Relaxed crystal structures

YB2C2 (P4/mbm), relaxed in optB86b-vdW:
{"group": "P4/mbm", "cell": {"a": 5.348, "c": 3.544}, "sites": [["Y", "2a", 0, 0, 0], ["B", "4h", 0.137, 0.637, 0.5], ["C", "4h", 0.3382, 0.8382, 0.5]]}

YCI (C2/m), relaxed in optB86b-vdW:
{"group": "C2/m", "cell": {"a": 7.234, "b": 3.879, "c": 10.457, "beta": 94.02}, "sites": [["Y", "4i", 0.1452, 0, 0.1325], ["C", "4i", 0.4231, 0, 0.0312], ["I", "4i", 0.1717, 0, 0.6667]]}

La2YC6 (C2/m), relaxed in optB86b-vdW:
{"group": "C2/m", "cell": {"a": 7.533, "b": 3.802, "c": 9.979, "beta": 98.73}, "sites": [["La", "4i", 0.334, 0, 0.3269], ["Y", "2a", 0, 0, 0], ["C", "4i", 0.0658, 0, 0.4647], ["C", "4i", 0.2636, 0, 0.8823], ["C", "4i", 0.4015, 0, 0.8187]]}

Y4CI5 (C2/m), relaxed in optB86b-vdW:
{"group": "C2/m", "cell": {"a": 18.481, "b": 3.933, "c": 8.482, "beta": 102.85}, "sites": [["Y", "4i", 0.1337, 0, 0.067], ["Y", "4i", 0.4987, 0, 0.1902], ["C", "2a", 0, 0, 0], ["I", "2c", 0, 0, 0.5], ["I", "4i", 0.3288, 0, 0.1822], ["I", "4i", 0.3338, 0, 0.6524]]}

Y2B3C2 (Cmmm), relaxed in optB86b-vdW:
{"group": "Cmmm", "cell": {"a": 3.379, "b": 13.706, "c": 3.627}, "sites": [["Y", "4i", 0, 0.1358, 0], ["B", "2c", 0.5, 0, 0.5], ["B", "4j", 0, 0.2825, 0.5], ["C", "4j", 0, 0.3949, 0.5]]}

Y2CH2 (P-3m1), relaxed in optB86b-vdW:
{"group": "P-3m1", "cell": {"a": 3.648, "c": 5.973}, "sites": [["Y", "2d", "1/3", "2/3", 0.2264], ["C", "1a", 0, 0, 0], ["H", "2d", "1/3", "2/3", 0.6109]]}

Hf2CN (R-3m), relaxed in optB86b-vdW:
{"group": "R-3m", "cell": {"a": 3.24, "c": 15.876}, "sites": [["Hf", "6c", 0, 0, 0.2512], ["C", "3a", 0, 0, 0], ["N", "3b", 0, 0, 0.5]]}

Zr2CN (R-3m), relaxed in optB86b-vdW:
{"group": "R-3m", "cell": {"a": 3.28, "c": 16.064}, "sites": [["Zr", "6c", 0, 0, 0.2507], ["C", "3a", 0, 0, 0], ["N", "3b", 0, 0, 0.5]]}

Ti2CN (R-3m), relaxed in optB86b-vdW:
{"group": "R-3m", "cell": {"a": 3.017, "c": 14.818}, "sites": [["Ti", "6c", 0, 0, 0.2505], ["C", "3a", 0, 0, 0], ["N", "3b", 0, 0, 0.5]]}

Ti5CN4 (R-3m), relaxed in optB86b-vdW:
{"group": "R-3m", "cell": {"a": 3.003, "c": 36.704}, "sites": [["Ti", "3a", 0, 0, 0], ["Ti", "6c", 0, 0, 0.2], ["Ti", "6c", 0, 0, 0.3994], ["C", "3b", 0, 0, 0.5], ["N", "6c", 0, 0, 0.0989], ["N", "6c", 0, 0, 0.3002]]}
